Relaxed crystal structures

HfTi2O3 (P-62m), relaxed in r2SCAN:
{"group": "P-62m", "cell": {"a": 5.052, "c": 2.962}, "sites": [["Hf", "1a", 0, 0, 0], ["Ti", "2d", "1/3", "2/3", 0.5], ["O", "3f", 0.4093, 0, 0]]}

TiTa2CO2 (Amm2), relaxed in r2SCAN:
{"group": "Amm2", "cell": {"a": 2.982, "b": 9.088, "c": 5.046}, "sites": [["Ti", "2a", 0, 0, 0], ["Ta", "4e", 0.5, 0.3408, 0.0035], ["C", "2a", 0, 0, 0.4022], ["O", "4d", 0, 0.195, 0.8209]]}

TiTa2CO2 (Pm), relaxed in r2SCAN:
{"group": "Pm", "cell": {"a": 5.045, "b": 2.922, "c": 5.24, "beta": 118.85}, "sites": [["Ta", "1a", 0, 0, 0], ["Ti", "1b", 0.3449, 0.5, 0.6833], ["Ta", "1b", 0.6638, 0.5, 0.3174], ["C", "1a", 0.4089, 0, -0.0009], ["O", "1a", 0.018, 0, 0.3992], ["O", "1a", 0.6169, 0, 0.6023]]}

Ti5TaO3 (P31m), relaxed in r2SCAN:
{"group": "P31m", "cell": {"a": 5.129, "c": 4.874}, "sites": [["Ta", "1a", 0, 0, 0.275], ["Ti", "2b", "1/3", "2/3", 0.2636], ["Ti", "3c", 0.6652, 0, 0.7298], ["O", "3c", 0.3363, 0, -0.0057]]}

Ti2TaO2N (P-6m2), relaxed in r2SCAN:
{"group": "P-6m2", "cell": {"a": 8.797, "c": 2.847}, "sites": [["Ta", "1a", 0, 0, 0], ["Ta", "1c", "1/3", "2/3", 0], ["Ta", "1e", "2/3", "1/3", 0], ["Ti", "6m", 0.3264, -0.0044, 0.5], ["N", "3j", 0.1338, 0.8662, 0], ["O", "3j", 0.4663, 0.5337, 0], ["O", "3j", 0.7983, 0.2017, 0]]}

Ti2TaO2N (Pm), relaxed in r2SCAN:
{"group": "Pm", "cell": {"a": 8.805, "b": 2.855, "c": 5.062, "beta": 89.36}, "sites": [["Ta", "1a", 0, 0, 0], ["Ta", "1a", 0.4971, 0, 0.5028], ["Ti", "1b", 0.3315, 0.5, -0.0066], ["Ti", "1b", 0.659, 0.5, -0.0031], ["Ti", "1b", 0.8328, 0.5, 0.4997], ["Ti", "1b", 0.1662, 0.5, 0.5112], ["O", "1a", -0.002, 0, 0.4001], ["N", "1a", 0.1964, 0, 0.8011], ["O", "1a", 0.8016, 0, 0.7989], ["N", "1a", 0.5009, 0, 0.8996], ["O", "1a", 0.7003, 0, 0.3055], ["O", "1a", 0.2981, 0, 0.3047]]}

Hf2TaO2N (Amm2), relaxed in r2SCAN:
{"group": "Amm2", "cell": {"a": 3.037, "b": 9.211, "c": 5.201}, "sites": [["Ta", "2a", 0, 0, 0], ["Hf", "4e", 0.5, 0.3382, -0.0051], ["N", "2a", 0, 0, 0.3938], ["O", "4d", 0, 0.1975, 0.8036]]}

TaNb2O3 (P4/mmm), relaxed in PBEsol:
{"group": "P4/mmm", "cell": {"a": 4.178, "c": 4.219}, "sites": [["Ta", "1c", 0.5, 0.5, 0], ["Nb", "2e", 0, 0.5, 0.5], ["O", "2f", 0, 0.5, 0], ["O", "1b", 0, 0, 0.5]]}

Ti2TaO2N (C2/m), relaxed in r2SCAN:
{"group": "C2/m", "cell": {"a": 9.522, "b": 12.524, "c": 5.907, "beta": 107.39}, "sites": [["Ta", "2c", 0, 0, 0.5], ["Ta", "4h", 0, 0.3351, 0.5], ["Ta", "4i", 0.3584, 0, 0.6704], ["Ti", "8j", 0.3554, 0.3369, 0.6848], ["Ti", "4i", 0.3396, 0, 0.1826], ["Ti", "8j", 0.3464, 0.3338, 0.1651], ["N", "2b", 0, 0.5, 0], ["N", "4g", 0, 0.1695, 0], ["N", "4i", 0.1724, 0, 0.3462], ["O", "8j", 0.178, 0.3318, 0.3472], ["O", "4i", 0.1802, 0, 0.8333], ["O", "8j", 0.1789, 0.3313, 0.8293]]}

Ti2TaO2N (Pmm2), relaxed in r2SCAN:
{"group": "Pmm2", "cell": {"a": 2.849, "b": 8.738, "c": 5.106}, "sites": [["Ta", "1a", 0, 0, 0], ["Ta", "1b", 0, 0.5, 0.512], ["Ti", "2h", 0.5, 0.3282, 1.0007], ["Ti", "2h", 0.5, 0.1672, 0.5132], ["O", "1a", 0, 0, 0.399], ["O", "1b", 0, 0.5, 0.9076], ["N", "2g", 0, 0.2004, 0.8023], ["O", "2g", 0, 0.3027, 0.3062]]}
